Relaxed point defects in ZrTi4N5 (I4/m)

Each is one defect in a periodic cell, named by the atoms that it adds and removes. Nearby atoms may have rearranged, and its site needn't be the most stable one. Unless it was free, the lattice is the bulk crystal's, which may come from another functional.

One interstitial H atom (HN20Ti16Zr4), relaxed in PBEsol with the lattice free:
41
Lattice="-0.0034 13.5784 -0.002 -6.7823 -20.3659 -0.0014 -0.0023 20.367 4.3009" pbc="T T T"
Ti -4.067 -8.107 -0.001
Ti -1.339 -2.718 0.004
Ti -1.336 4.087 0.002
N -2.096 6.111 0.003
N -0.7 8.897 0.003
N -2.118 -0.76 0.06
N -0.654 2.178 0.061
N -5.484 -4.072 2.15
Ti -6.118 -2.044 2.139
N -4.089 -1.285 2.148
N -6.7 -0.023 2.106
Ti -4.724 0.676 2.139
N -5.492 2.714 2.143
Zr -3.396 3.418 2.14
Ti -6.125 4.748 2.145
N -4.089 5.506 2.146
Ti -4.745 7.475 2.128
N -2.799 8.144 2.053
Zr -3.402 10.211 2.145
Ti -2.059 12.931 2.145
N -0.009 13.596 2.137
N -2.703 14.904 2.13
Ti -2.052 6.165 2.161
Ti -0.677 8.851 2.156
N -1.308 10.892 2.154
Ti -0.672 15.657 2.151
N -1.31 17.698 2.152
H -1.433 21.11 3.18
N -6.089 4.725 4.295
N -4.693 7.504 4.287
Ti -5.45 9.543 4.296
N -3.393 10.193 4.294
N -6.098 11.515 4.293
N -4.715 14.297 4.281
Ti -2.742 14.933 4.281
Ti -5.45 16.334 4.297
N -3.399 16.986 4.292
Ti -4.069 19.042 4.294
Zr -0.019 20.389 4.287
Ti -2.713 21.709 4.28
Zr -0.007 27.177 4.29
